Relaxed point defects in Ag2CdSnSeS3 (Cm)

Each is one defect in a periodic cell, named by the atoms that it adds and removes. Nearby atoms may have rearranged, and its site needn't be the most stable one. Unless it was free, the lattice is the bulk crystal's, which may come from another functional.

One S vacancy (Ag12Cd6S17Se6Sn6, charge -2), relaxed in r2SCAN+rVV10:
47
Lattice="8.1808 -4.0459 -5.9978 -8.2478 4.0459 -6.0034 8.2143 8.0919 0.0028" pbc="T T T"
Ag 0.62 1.758 -11.406
S 6.112 6.175 -10.575
Cd 2.047 0.16 -9.636
Sn 1.905 3.94 -9.531
Cd 6.02 4.063 -9.081
Sn 6.179 8.094 -9.085
Sn 6.046 -0.015 -9.021
S 3.994 -0.063 -7.752
S 0.073 4.193 -7.759
Se 3.831 4.134 -7.664
S 8.187 4.069 -7.707
S 4.204 8.137 -7.669
Se 0.046 -0.021 -7.638
Se -4.209 4.147 -7.539
Se 12.213 4.079 -7.541
Se -0.156 8.084 -7.514
Se 8.029 -0.129 -7.401
Ag 4.041 1.938 -6.198
Ag 0 2.243 -6.198
Ag 12.281 1.844 -6.066
Ag -0.003 10.331 -6.064
Ag 8.169 2.17 -6.035
Ag 8.196 5.948 -5.976
Ag 4.044 6.195 -5.994
Ag 4.166 10.044 -5.999
Ag 4.233 -1.819 -5.922
Ag -0.147 5.887 -5.883
Ag -4.799 5.905 -5.411
S 6.372 -2.114 -4.585
S 2.02 1.973 -4.578
S -1.985 2.133 -4.552
S 6.052 2.131 -4.587
S 10.241 2.174 -4.628
S 2.047 9.874 -4.625
S -2.296 5.954 -4.536
S 1.978 6.011 -4.507
S 6.106 5.961 -4.491
S 10.293 6.209 -4.542
Cd 6.19 0.017 -3.092
Sn 2.022 0.058 -3.089
Cd 10.277 4.105 -3.057
Sn 2.002 8.019 -3.099
Cd 6.207 8.113 -3.075
Cd 2.026 3.967 -2.961
Sn 6.041 3.996 -3.027
S 0.097 0.163 -1.625
S 4.143 3.838 -1.498

One S vacancy (Ag12Cd6S17Se6Sn6, charge -1, atomic moments summing to 0.6 μB), relaxed in r2SCAN+rVV10:
47
Lattice="8.1808 -4.0459 -5.9978 -8.2478 4.0459 -6.0034 8.2143 8.0919 0.0028" pbc="T T T"
Ag 0.608 1.84 -11.398
S 6.102 6.17 -10.588
Cd 2.02 0.123 -9.543
Sn 1.946 3.851 -9.474
Cd 6.049 4.048 -9.11
Sn 6.152 8.098 -9.109
S 4.005 -0.04 -7.776
S 0.095 4.123 -7.786
Se 0.025 -0.011 -7.655
Se 3.857 4.092 -7.668
S 8.196 4.076 -7.702
S 4.187 8.128 -7.688
Se 12.193 4.08 -7.527
Se -4.224 4.194 -7.472
Se -0.154 8.099 -7.538
Se 8.039 -0.109 -7.427
Ag 4.027 1.913 -6.158
Ag 0.021 2.228 -6.16
Ag 12.273 1.835 -6.064
Ag -0.017 10.34 -6.064
Ag 8.154 2.171 -6.032
Ag -0.136 5.901 -5.956
Ag 8.22 5.95 -5.971
Ag 4.044 6.198 -6.01
Ag 4.199 10.04 -6.028
Ag 4.212 -1.809 -5.941
Ag -4.795 5.961 -5.379
S 2.063 9.912 -4.656
S 6.351 -2.086 -4.583
S 2.023 1.956 -4.558
S 10.223 2.025 -4.612
S -1.981 2.104 -4.551
S 6.053 2.13 -4.585
S -2.283 5.94 -4.573
S 6.114 5.982 -4.507
S 1.97 6.066 -4.523
S 10.3 6.205 -4.502
Cd 6.172 0.039 -3.075
Cd 10.266 4.034 -3.088
Sn 2.001 8.058 -3.104
Sn 2.014 0.058 -3.043
Sn -2.119 4.021 -3.05
Cd 2.03 4.001 -2.997
Sn 6.039 4.015 -3.047
Cd 6.201 8.106 -3.044
S 0.095 0.206 -1.565
S 4.14 3.861 -1.534

One Se vacancy (Ag12Cd6S18Se5Sn6, charge -2), loosely relaxed in r2SCAN+rVV10:
47
Lattice="8.1808 -4.0459 -5.9978 -8.2478 4.0459 -6.0034 8.2143 8.0919 0.0028" pbc="T T T"
S 5.97 6.193 -10.669
S 1.9 2.038 -10.535
Cd 6.037 4.061 -9.292
Sn 6.514 8.112 -9.195
Sn 1.961 3.977 -9.123
Cd 2.386 8.045 -8.955
Cd 1.136 0.02 -8.936
Sn 5.848 -0.007 -8.612
S 8.188 4.305 -7.813
S -0.047 3.847 -7.741
S 4.551 8.223 -7.661
S 3.179 0 -7.62
Se 3.975 4.043 -7.555
Se 12.167 4.01 -7.6
Se 0.062 7.912 -7.578
Se 8.433 0.172 -7.532
Se -4.201 4.092 -7.544
Ag 4.031 -1.791 -6.168
Ag 8.133 -2 -6.147
Ag 4.154 1.73 -6.122
Ag 12.133 1.791 -6.094
Ag 8.275 2.384 -6.139
Ag 4.121 6.315 -6.135
Ag -0.117 10.078 -6.071
Ag -0.073 5.679 -5.969
Ag 4.087 10.061 -5.918
Ag -4.106 6.165 -5.81
Ag 0.031 2.506 -5.672
Ag 8.356 5.546 -5.717
S 6.046 -2.112 -4.714
S 6.196 2.086 -4.653
S 6.159 5.934 -4.565
S 2.082 6.208 -4.648
S 1.946 10.133 -4.583
S 2.129 1.941 -4.509
S 10.22 1.965 -4.469
S -2.08 2.153 -4.479
S -2.04 5.899 -4.454
S 10.337 6.115 -4.392
Cd 6.091 -0.063 -3.245
Cd 6.168 8.119 -3.175
Sn 2.011 8.168 -3.194
Sn 6.273 3.974 -3.103
Cd 2.241 4.121 -3.116
Sn 1.987 0.028 -3.023
S 4.343 3.917 -1.666
S 8.231 8.061 -1.624

One Ag vacancy (Ag11Cd6S18Se6Sn6, charge -1), relaxed in r2SCAN+rVV10:
47
Lattice="8.1808 -4.0459 -5.9978 -8.2478 4.0459 -6.0034 8.2143 8.0919 0.0028" pbc="T T T"
S 1.811 2.163 -10.64
S 6.119 6.167 -10.545
Cd 1.962 0.089 -9.181
Sn 1.975 4.012 -9.114
Cd 6.117 4.059 -9.104
Sn 6.076 8.147 -9.119
S 4.073 -0.022 -7.707
S 8.235 4.008 -7.651
S 0.018 4.066 -7.677
S 4.109 8.101 -7.682
Se -4.206 4.074 -7.573
Se 3.978 4.041 -7.528
Se 12.215 4.075 -7.531
Se -0.149 8.117 -7.521
Se 8.071 8.083 -7.531
Se 8.022 -0.281 -7.423
Ag 8.235 1.99 -6.128
Ag -0.029 10.383 -6.087
Ag 4.128 1.825 -5.999
Ag 12.315 1.873 -6.004
Ag -0.006 2.185 -5.993
Ag 0.002 5.922 -5.986
Ag 8.198 5.906 -5.99
Ag 4.087 6.232 -5.989
Ag 4.062 9.998 -6.008
Ag 4.21 -1.841 -5.932
Ag -4.212 6.204 -5.907
S 6.326 -2.141 -4.641
S -2.097 2.118 -4.558
S 6.19 2.102 -4.565
S 10.271 6.174 -4.557
S 1.988 10.035 -4.556
S 2.056 1.941 -4.549
S 10.239 1.939 -4.544
S -2.082 5.973 -4.534
S 6.135 5.985 -4.521
S 2.033 6.135 -4.497
Cd 6.165 -0.074 -3.175
Sn 1.969 0.01 -3.063
Sn 6.089 4.021 -3.082
Cd 10.23 4.055 -3.112
Sn 2.017 8.11 -3.076
Cd 6.235 8.11 -3.06
Sn -2.082 4.037 -3.05
Cd 1.936 4.02 -3.021
S 4.13 4.012 -1.659
S 0.085 0.21 -1.596

One interstitial Se atom (Ag12Cd6S18Se7Sn6, charge -2), relaxed in r2SCAN+rVV10:
49
Lattice="8.1808 -4.0459 -5.9978 -8.2478 4.0459 -6.0034 8.2143 8.0919 0.0028" pbc="T T T"
S 2.164 2.111 -10.636
S 6.26 6.24 -10.566
Sn 1.977 4.076 -9.21
Sn 6.224 8.25 -9.208
Cd 2.042 0.031 -9.124
Cd 6.266 4.184 -9.074
Sn 6.029 0.07 -8.986
Cd 2.013 8.018 -8.98
S -0.143 3.804 -8.091
S 4.278 8.211 -7.806
Se 4.013 4.024 -7.687
S 4.066 0.191 -7.577
Se -4.206 3.856 -7.55
Se -0.072 0.273 -7.527
S 8.178 4.213 -7.496
Se -0.235 7.966 -7.539
Se 7.951 0.053 -7.346
Se 12.229 4.306 -7.343
Ag -0.778 5.555 -6.431
Ag 4.615 6.146 -6.311
Ag -3.953 6.07 -6.2
Ag 8.073 6.226 -6.055
Ag 8.394 -2.214 -6.037
Ag 12.458 2.095 -6.018
Ag 3.873 -1.603 -5.852
Ag 3.743 2.055 -5.887
Ag 8.139 2.322 -5.899
Ag 0.051 2.421 -5.856
Ag 0.329 10.034 -5.9
Ag 3.832 9.802 -5.849
Se 2.121 7.016 -5.591
S 1.591 4.877 -5.325
S 6.16 -2.069 -4.793
S 10.279 1.995 -4.618
S 5.951 2.297 -4.614
S -2.125 2.218 -4.501
S -2.105 6.059 -4.441
S 10.088 6.105 -4.439
S 6.117 6.184 -4.405
S 1.934 1.987 -4.192
S 2.064 9.917 -4.157
Cd 5.931 0.069 -3.409
Sn 6.008 4.168 -3.062
Sn 1.93 -0.061 -2.981
Cd 1.927 4.554 -2.857
Sn 2.037 7.551 -2.866
Cd 6.092 8.288 -2.912
S 4.11 4.125 -1.561
S 8.235 7.928 -1.517

One interstitial Cd atom (Ag12Cd7S18Se6Sn6, charge +2), relaxed in r2SCAN+rVV10:
49
Lattice="8.1808 -4.0459 -5.9978 -8.2478 4.0459 -6.0034 8.2143 8.0919 0.0028" pbc="T T T"
S 2.12 2.181 -10.567
S 6.183 6.136 -10.477
Cd 1.997 0.091 -9.148
Sn 1.989 4.105 -9.089
Sn 6.176 8.133 -9.064
Cd 6.006 4.235 -8.828
Sn 10.373 4.195 -8.828
S -0.041 3.776 -7.813
S 4.103 0.012 -7.698
Se -0.083 7.927 -7.71
S 4.202 8.172 -7.656
S 8.275 4.008 -7.634
Se -4.139 3.936 -7.539
Se 8.159 8.076 -7.497
Se 8.083 0.011 -7.409
Se 3.859 4.045 -7.37
Se 12.358 4.188 -7.32
Ag -1.485 5.476 -6.84
Ag -4.136 6.184 -6.169
Ag 8.366 -2.239 -5.987
Ag 4.011 1.774 -5.962
Ag 8.137 5.891 -6.006
Ag 4.165 6.294 -6.033
Ag 0.04 9.938 -5.994
Ag 12.404 1.955 -5.92
Ag 0.062 2.113 -5.916
Ag 8.22 2.195 -5.908
Ag 4.049 -1.661 -5.836
Ag 4.133 9.931 -5.847
Cd 0.073 7.078 -5.176
S 6.206 -2.203 -4.678
S 10.29 1.972 -4.556
S 6.091 2.158 -4.592
S -2.004 2.13 -4.496
S 6.146 6.064 -4.497
S 10.174 6.222 -4.519
S 2.047 10.023 -4.477
S 2.048 1.958 -4.42
S -2.162 6.098 -4.406
S 2.23 6.273 -4.342
Cd 6.094 -0.075 -3.348
Cd 10.465 4.096 -3.192
Sn 5.999 4.086 -3.138
Sn 2.01 0.004 -2.985
Sn -2.057 4.018 -2.994
Cd 1.991 4.05 -2.995
Cd 6.238 8.136 -2.992
S 4.146 4.153 -1.612
S 8.314 7.951 -1.517

One interstitial Sn atom (Ag12Cd6S18Se6Sn7, charge +4), relaxed in r2SCAN+rVV10:
49
Lattice="8.1808 -4.0459 -5.9978 -8.2478 4.0459 -6.0034 8.2143 8.0919 0.0028" pbc="T T T"
S 6.199 6.27 -10.607
S 2.143 2.146 -10.536
Cd 1.925 0.089 -9.097
Sn 1.891 4.063 -9.075
Cd 5.671 4.439 -9.074
Sn 6.072 8.163 -9.072
Sn 8.134 2.031 -9
S 8.23 4.171 -7.811
Se 8.083 -0.135 -7.656
S -0.05 3.947 -7.661
S 4.085 8.048 -7.71
S 4.007 -0.092 -7.617
Se -4.211 4.019 -7.534
Se 8.068 7.971 -7.519
Se -0.085 8.226 -7.477
Se 3.821 3.882 -7.415
Se 12.294 4.084 -7.446
Ag -0.133 5.954 -6.276
Ag 4.176 6.126 -6.174
Ag -4.221 6.234 -6.186
Ag -0.004 2.063 -6.054
Ag 4.073 9.898 -6.088
Ag 0.034 10.489 -6.096
Ag 4.11 -1.881 -5.864
Ag 4.178 1.68 -5.913
Ag 12.344 1.953 -5.879
Ag 8.226 2.234 -5.931
Ag 8.33 -2.389 -5.777
Ag 8.101 5.997 -5.826
S -2.09 1.957 -4.685
S 2.057 10.182 -4.651
S 6.2 -2.066 -4.552
S 2.033 1.823 -4.645
S 10.256 1.929 -4.553
S 6.176 2.131 -4.546
S 5.998 5.935 -4.541
S 10.217 6.116 -4.547
S -2.065 5.924 -4.372
S 1.96 6.211 -4.387
Sn 2.036 -0.051 -3.086
Cd 6.129 0.03 -3.121
Sn -2.36 3.702 -3.111
Cd 2.432 3.721 -3.148
Sn 6.197 4.036 -3.054
Cd 10.224 4.022 -3.114
Cd 6.168 8.009 -3.128
Sn 2.278 8.415 -3.093
S 0.044 0.19 -1.737
S 4.273 4.176 -1.588

One interstitial Sn atom (Ag12Cd6S18Se6Sn7, charge +2), loosely relaxed in r2SCAN+rVV10:
49
Lattice="8.1808 -4.0459 -5.9978 -8.2478 4.0459 -6.0034 8.2143 8.0919 0.0028" pbc="T T T"
S 6.159 6.019 -10.512
S 1.921 2.067 -10.391
Sn 2.024 4.219 -9.265
Cd 6.037 3.932 -9.032
Sn 10.213 4.093 -9.011
Sn 5.997 7.864 -8.992
Cd 1.929 -0.09 -8.941
Sn 5.987 0.04 -8.871
S -0.111 4.613 -8.143
Ag -0.298 2.204 -8.001
S 8.195 4.122 -7.683
S 4.023 8.052 -7.642
S 4.036 -0.018 -7.479
Se 3.864 4.164 -7.521
Se -0.122 8.091 -7.521
Se -4.156 3.919 -7.447
Se 12.197 4.273 -7.428
Se 8.013 0.145 -7.349
Se 7.974 7.896 -7.313
Ag 12.585 2.034 -6.221
Ag 8.33 -2.094 -6.101
Ag 3.743 2.047 -6.049
Ag -4.278 6.021 -5.89
Ag -0.027 6.025 -5.867
Ag 4.102 6.292 -5.885
Ag 4.319 9.82 -5.91
Ag 8.197 2.384 -5.835
Ag 0.118 10.167 -5.836
Ag 4.42 -1.76 -5.691
Ag 8.296 5.572 -5.679
Sn 0.157 3.048 -5.391
S 10.432 2.018 -4.788
S 5.95 2.242 -4.726
S -2.159 5.89 -4.49
S 6.126 5.937 -4.469
S 10.38 6.149 -4.497
S 2.19 10.051 -4.502
S 2.057 6.15 -4.407
S 6.419 -2.257 -4.348
S -2.001 2.061 -4.308
S 2.101 1.884 -4.163
Cd 5.83 0.114 -3.406
Cd 10.191 3.967 -3.164
Sn 6.072 3.978 -3.03
Cd 6.137 7.92 -2.932
Sn 1.995 -0.195 -2.848
Cd 2.08 4.191 -2.757
S 4.218 3.934 -1.482
S 8.237 7.996 -1.497

One interstitial Sn atom (Ag12Cd6S18Se6Sn7, charge +3, atomic moments summing to 0.7 μB), relaxed in r2SCAN+rVV10:
49
Lattice="8.1808 -4.0459 -5.9978 -8.2478 4.0459 -6.0034 8.2143 8.0919 0.0028" pbc="T T T"
S 6.175 6.253 -10.608
S 2.05 2.159 -10.536
Cd 1.903 0.092 -9.09
Sn 1.905 4.084 -9.075
Cd 5.772 4.354 -9.092
Sn 6.062 8.146 -9.069
S 8.289 4.263 -7.761
S 4.08 8.04 -7.705
Se 8.036 -0.221 -7.603
S 3.987 -0.065 -7.61
S -0.025 4.034 -7.637
Se -4.201 4.036 -7.539
Se -0.097 8.14 -7.47
Se 8.047 8.053 -7.497
Se 3.86 3.917 -7.445
Se 12.326 4.07 -7.447
Ag 8.226 2.198 -6.113
Ag -0.186 5.945 -6.059
Ag 4.159 6.147 -6.11
Ag -4.241 6.235 -6.136
Ag 4.101 9.914 -6.096
Ag 0.046 10.376 -6.058
Ag 0.009 2.154 -6.028
Ag 4.11 -1.878 -5.895
Ag 4.201 1.729 -5.906
Ag 12.309 1.915 -5.89
Ag 8.165 5.999 -5.87
Ag 8.262 -2.367 -5.842
S -2.083 1.965 -4.655
S 2.048 1.846 -4.627
S 10.207 1.936 -4.576
S 6.234 2.115 -4.565
S 2.091 10.179 -4.626
S 6.171 -2.073 -4.532
S -2.285 5.891 -4.468
S 6.073 5.922 -4.548
S 10.244 6.116 -4.529
S 2.145 6.242 -4.469
Sn 2.048 -0.042 -3.086
Cd 6.155 0.031 -3.111
Sn -2.364 3.74 -3.099
Cd 2.324 3.805 -3.144
Sn 6.188 4.016 -3.063
Cd 10.217 4.013 -3.108
Sn -0.063 6.088 -3.1
Cd 6.196 8.001 -3.128
Sn 2.288 8.38 -3.085
S 0.068 0.077 -1.713
S 4.244 4.142 -1.618

S in place of one Ag atom (Ag11Cd6S19Se6Sn6, charge +1), loosely relaxed in r2SCAN+rVV10:
48
Lattice="8.1808 -4.0459 -5.9978 -8.2478 4.0459 -6.0034 8.2143 8.0919 0.0028" pbc="T T T"
S 6.158 6.185 -10.614
S 1.794 2.017 -10.173
Cd 6.157 4.043 -9.187
Sn 1.928 4.281 -8.974
Sn 6.105 7.917 -8.945
Cd 1.995 -0.307 -8.822
Se 8.011 -0.197 -7.662
S 8.224 4.054 -7.687
S 4.039 8.069 -7.741
S 4.193 -0.046 -7.64
Se -4.3 4.024 -7.557
Se 4.009 4.049 -7.585
Se 12.249 4.03 -7.575
S -0.005 4.123 -7.559
Se -0.134 8.159 -7.579
Se 8.049 8.05 -7.348
Ag 8.173 1.977 -6.258
Ag 0.022 10.42 -6.148
Ag 4.556 -1.947 -5.989
Ag 4.227 1.87 -6.048
Ag 12.313 1.851 -5.993
Ag -4.513 6.183 -6.004
Ag 4.076 6.226 -5.997
Ag 3.97 9.915 -6.047
Ag 0.015 2.219 -5.93
Ag 8.385 5.806 -5.869
Ag -0.175 6.076 -5.913
S 8.269 -2.336 -5.233
S 2.136 1.959 -4.658
S -2.163 2.156 -4.691
S -2.351 6.022 -4.651
S 10.556 6.173 -4.683
S 10.17 1.952 -4.646
S 6.227 2.184 -4.591
S 6.17 5.981 -4.636
S 1.98 6.16 -4.6
S 1.959 10.009 -4.554
S 6.454 -2.058 -4.262
Sn 2.021 0.015 -3.225
Cd 1.982 4.038 -3.164
Sn -2.128 4.069 -3.206
Cd 10.172 4.115 -3.228
Cd 6.157 8.14 -3.243
Sn 6.078 4.107 -3.102
Sn 2.016 8.061 -3.095
Cd 6.129 0.316 -2.935
S 0.069 0.08 -1.874
S 4.099 4.028 -1.691

S in place of one Sn atom (Ag12Cd6S19Se6Sn5, charge +1, atomic moments summing to 0.7 μB), relaxed in r2SCAN+rVV10:
48
Lattice="8.1808 -4.0459 -5.9978 -8.2478 4.0459 -6.0034 8.2143 8.0919 0.0028" pbc="T T T"
S 2.055 2.115 -10.621
S 6.091 6.205 -10.559
Cd 2.014 0.004 -9.182
Cd 6.13 4.038 -9.183
Sn 1.987 4.035 -9.124
Sn 6.065 8.104 -9.063
S 5.902 -0.02 -8.894
S 0.046 4.034 -7.69
S 8.223 4.063 -7.672
S 4.287 -0.027 -7.635
Se 4.002 4.034 -7.576
S 4.093 8.135 -7.644
Se 7.739 -0.015 -7.549
Se 12.216 4.043 -7.532
Se 8.125 8.052 -7.532
Se -0.205 8.163 -7.537
Se -4.248 4.059 -7.443
Ag -0.013 2.138 -6.053
Ag 0.046 5.977 -6.113
Ag 8.214 -2.174 -5.998
Ag 4.114 -1.94 -5.965
Ag 12.314 1.839 -6.016
Ag 4.068 1.929 -5.982
Ag 8.181 2.178 -6.035
Ag 4.046 6.218 -6.021
Ag 8.192 5.884 -5.947
Ag -3.914 6.297 -5.922
Ag 4.305 9.952 -5.893
Ag 0.017 10.316 -5.941
S 10.22 1.93 -4.581
S 6.091 5.958 -4.566
S -1.899 6.062 -4.641
S 2.106 10.015 -4.575
S 6.167 -2.077 -4.502
S 2.014 1.914 -4.534
S -1.932 2.105 -4.513
S 6.129 2.094 -4.529
S 2.009 6.151 -4.526
S 10.258 6.168 -4.535
Cd 1.844 4.033 -3.114
Sn 6.006 4.046 -3.083
Cd 10.214 4.036 -3.099
Sn 2.014 8.101 -3.074
Cd 6.155 8.091 -3.141
Sn 2.032 -0.01 -3.037
Cd 6.106 0.018 -3.033
S 0.042 0.002 -1.663
S 4.009 4.014 -1.687

Se in place of one Ag atom (Ag11Cd6S18Se7Sn6, charge +1), loosely relaxed in r2SCAN+rVV10:
48
Lattice="8.1808 -4.0459 -5.9978 -8.2478 4.0459 -6.0034 8.2143 8.0919 0.0028" pbc="T T T"
S 6.112 6.169 -10.584
S 2.028 2.046 -10.265
Cd 6.127 4.054 -9.136
Sn 1.96 4.236 -9.005
Sn 6.075 7.952 -8.964
Cd 1.99 -0.229 -8.887
S 4.176 -0.003 -7.656
S 8.222 4.051 -7.679
S 4.042 8.072 -7.7
Se 8.025 -0.167 -7.634
Se -4.267 4.025 -7.559
Se 12.221 4.016 -7.556
S 0.004 4.073 -7.622
Se -0.145 8.115 -7.566
Se 3.998 4.072 -7.534
Se 8.049 8.095 -7.402
Ag 8.193 2.014 -6.216
Ag -4.313 6.232 -6.061
Ag -0.006 10.304 -6.06
Ag 4.344 -1.91 -6.032
Ag 12.291 1.843 -5.98
Ag 4.189 1.878 -6.025
Ag -0.111 5.983 -5.967
Ag 4.1 6.241 -5.957
Ag 4.006 9.925 -6.028
Ag 0.004 2.227 -5.931
Ag 8.329 5.861 -5.942
Se 8.301 -2.536 -5.343
S -2.144 2.166 -4.652
S 2.104 1.968 -4.625
S 10.177 1.966 -4.619
S 6.21 2.185 -4.598
S -2.239 6.042 -4.632
S 6.187 6.012 -4.604
S 1.991 6.177 -4.597
S 10.444 6.183 -4.633
S 1.991 10.016 -4.544
S 6.276 -2.092 -4.367
Sn 2.023 0.035 -3.182
Sn -2.115 4.095 -3.182
Cd 1.974 4.074 -3.156
Cd 10.186 4.099 -3.181
Cd 6.121 8.163 -3.206
Sn 6.091 4.109 -3.109
Sn 2.007 8.07 -3.09
Cd 6.146 0.254 -3.007
S 0.047 -0.013 -1.814
S 4.103 4.068 -1.72

Se in place of one Cd atom (Ag12Cd5S18Se7Sn6, charge +2), loosely relaxed in r2SCAN+rVV10:
48
Lattice="8.1808 -4.0459 -5.9978 -8.2478 4.0459 -6.0034 8.2143 8.0919 0.0028" pbc="T T T"
S 2.034 2.172 -10.597
S 6.16 6.142 -10.544
Sn 6.116 8.106 -9.163
Cd 6.061 4.01 -9.122
Sn 1.959 4.064 -9.084
Se 2.089 -0.234 -9.028
Cd 2.121 8.07 -9.028
S -0.024 3.979 -7.694
S 8.165 4.043 -7.668
Se 0.124 -0.056 -7.576
S 4.083 0.099 -7.61
S 4.285 8.099 -7.586
Se 8.024 0.052 -7.504
Se -4.23 4.037 -7.535
Se 3.964 4.063 -7.527
Se 12.18 4.076 -7.525
Se -0.072 8.034 -7.506
Ag -4.19 6.258 -6.117
Ag -0.067 10.269 -6.144
Ag 8.298 -2.1 -5.999
Ag 4.041 -1.82 -6.025
Ag 12.356 1.908 -5.973
Ag -0.04 2.169 -5.974
Ag -0.092 5.825 -6.008
Ag 3.927 10 -5.959
Ag 4.056 1.977 -5.921
Ag 8.25 2.245 -5.938
Ag 8.269 5.838 -5.937
Ag 4.094 6.196 -5.944
S 6.149 -2.11 -4.61
S -2.147 2.088 -4.586
S -2.149 5.973 -4.592
S 6.18 5.982 -4.555
S 1.989 6.143 -4.584
S 1.991 1.943 -4.51
S 10.289 1.966 -4.533
S 6.147 2.115 -4.546
S 10.283 6.133 -4.485
S 1.883 9.969 -4.539
Sn -2.085 4.044 -3.154
Sn 1.995 0 -3.056
Cd 6.121 -0.011 -3.136
Sn 6.16 4.049 -3.077
Cd 2.031 4.063 -3.077
Cd 6.125 8.08 -3.112
Sn 1.969 7.984 -3.026
S 0.012 0.071 -1.672
S 4.179 4.12 -1.679

Ag in place of one S atom (Ag13Cd6S17Se6Sn6, charge +1), loosely relaxed in r2SCAN+rVV10:
48
Lattice="8.1808 -4.0459 -5.9978 -8.2478 4.0459 -6.0034 8.2143 8.0919 0.0028" pbc="T T T"
S 2.043 2.21 -10.695
S 6.156 6.18 -10.527
Cd 1.654 0.143 -9.4
Cd 6.134 3.993 -9.197
Sn 1.986 4.077 -9.131
Sn 6.026 8.1 -9.055
Sn 5.798 0.054 -8.983
Ag 3.76 -1.535 -8.494
S 8.196 4.026 -7.669
S 0.026 4.092 -7.747
Se 4.016 3.929 -7.607
Se 12.224 4.017 -7.606
S 4.081 8.118 -7.636
Se 7.955 0.047 -7.546
Se -4.222 4.021 -7.487
Se 8.079 8.072 -7.54
Se -0.144 8.105 -7.436
Ag 8.195 -2.113 -6.084
Ag 0.056 2.225 -6.149
Ag 4.131 6.135 -6.116
Ag 8.321 2.14 -6.014
Ag 0.065 5.859 -5.988
Ag 8.11 5.892 -6.021
Ag -3.977 6.255 -6.046
Ag 12.397 1.753 -5.947
Ag 4.28 9.962 -5.898
Ag 0.052 10.301 -5.946
Ag 12.249 5.793 -5.68
Ag 4.102 2.358 -5.553
S -1.871 2.184 -4.565
S -2.001 5.939 -4.58
S 2.105 6.079 -4.579
S 6.197 -2.103 -4.534
S 1.957 1.903 -4.53
S 10.326 2.002 -4.535
S 6.281 2.153 -4.503
S 6.1 5.983 -4.54
S 10.131 6.173 -4.532
S 2.121 9.968 -4.513
Cd 6.265 8.15 -3.215
Cd 6.106 0.023 -3.104
Cd 1.894 4.012 -3.069
Sn 1.932 7.957 -3.095
Sn 2.027 -0.005 -3.036
Sn 6.126 4.089 -3.025
Cd 10.193 4.077 -3.049
S 4.094 4.076 -1.715
S 0.054 -0.014 -1.644

Ag in place of one S atom (Ag13Cd6S17Se6Sn6, charge +3), relaxed in r2SCAN+rVV10:
48
Lattice="8.1808 -4.0459 -5.9978 -8.2478 4.0459 -6.0034 8.2143 8.0919 0.0028" pbc="T T T"
S 2.126 2.175 -10.665
S 6.106 6.197 -10.559
Cd 1.461 0.061 -9.543
Cd 6.14 4.04 -9.186
Sn 1.977 4.063 -9.122
Sn 5.945 8.112 -9.068
Sn 5.987 0.047 -8.999
Ag 3.887 -1.576 -8.714
S 0.021 4.043 -7.708
S 8.192 4.038 -7.658
Se 4.019 3.99 -7.609
Se 12.218 4.019 -7.626
Se 8.013 8.041 -7.572
S 4.032 8.115 -7.604
Se 8.024 0.035 -7.461
Se -4.209 4.049 -7.481
Se -0.185 8.168 -7.428
Ag 0.111 2.143 -6.132
Ag 0.028 5.914 -6.06
Ag 8.24 -2.117 -5.954
Ag 12.337 1.789 -5.953
Ag 8.27 2.178 -5.966
Ag 8.151 5.894 -5.992
Ag 4.11 6.149 -6.036
Ag -3.915 6.273 -6.032
Ag -3.854 1.905 -5.938
Ag 0.056 10.356 -5.871
Ag 12.228 5.816 -5.765
Ag 4.056 2.4 -5.604
S 6.149 -2.088 -4.561
S -1.813 2.143 -4.565
S -1.959 5.958 -4.574
S 6.109 5.986 -4.557
S 2.033 6.053 -4.602
S 2.171 9.927 -4.56
S 1.954 1.906 -4.514
S 10.283 1.994 -4.528
S 6.213 2.143 -4.511
S 10.15 6.153 -4.52
Cd 6.299 8.099 -3.159
Cd 6.116 0.013 -3.1
Sn 1.917 7.938 -3.1
Sn 2.029 -0.028 -3.018
Cd 1.923 4.007 -3.049
Sn 6.107 4.088 -3.034
Cd 10.16 4.06 -3.023
S 4.087 4.077 -1.686
S 0.076 0.02 -1.6

Ag in place of one S atom (Ag13Cd6S17Se6Sn6, charge -1), loosely relaxed in r2SCAN+rVV10:
48
Lattice="8.1808 -4.0459 -5.9978 -8.2478 4.0459 -6.0034 8.2143 8.0919 0.0028" pbc="T T T"
S 2.053 2.189 -10.782
S 5.919 6.192 -10.542
Cd 1.404 0.004 -9.671
Cd 6.108 4.027 -9.29
Sn 1.935 3.998 -9.167
Sn 5.921 -0.022 -9.013
Cd 2.047 7.99 -8.892
Sn 6.375 8.117 -8.931
S -0.027 3.962 -7.765
S 8.186 4.127 -7.748
Ag 3.726 -0.055 -7.616
Se 3.975 3.866 -7.641
Se 12.181 4.221 -7.634
S 4.199 8.037 -7.647
Se 8.037 -0.01 -7.516
Se -4.198 4.074 -7.456
Se -0.183 8.036 -7.453
Se 1.311 -0.013 -7.119
Ag 0.07 2.083 -6.113
Ag 12.187 2.066 -6.063
Ag 8.215 2.202 -6.123
Ag 8.169 6.044 -6.12
Ag 4.144 6.073 -6.135
Ag 0.148 5.768 -6.037
Ag -3.888 6.312 -6.034
Ag 4.298 9.924 -6.039
Ag 8.063 -2.164 -5.908
Ag -0.192 10.245 -5.891
Ag 3.941 2.112 -5.714
Ag 11.999 5.943 -5.678
S 2.059 9.953 -4.785
S 5.971 -2.081 -4.585
S -1.916 2.13 -4.602
S 6.169 2.155 -4.589
S -1.914 5.906 -4.585
S 6.153 6.01 -4.595
S 10.18 1.966 -4.519
S 2.127 6.141 -4.541
S 1.939 1.974 -4.294
S 10.008 6.078 -4.25
Cd 6.068 0.004 -3.195
Sn 1.967 8.142 -3.169
Cd 6.192 8.143 -3.177
Sn 6.154 4.086 -3.102
Cd 2.007 4.138 -2.959
Sn 1.977 -0.011 -2.91
S 4.202 4.148 -1.676
S 8.179 8.08 -1.562
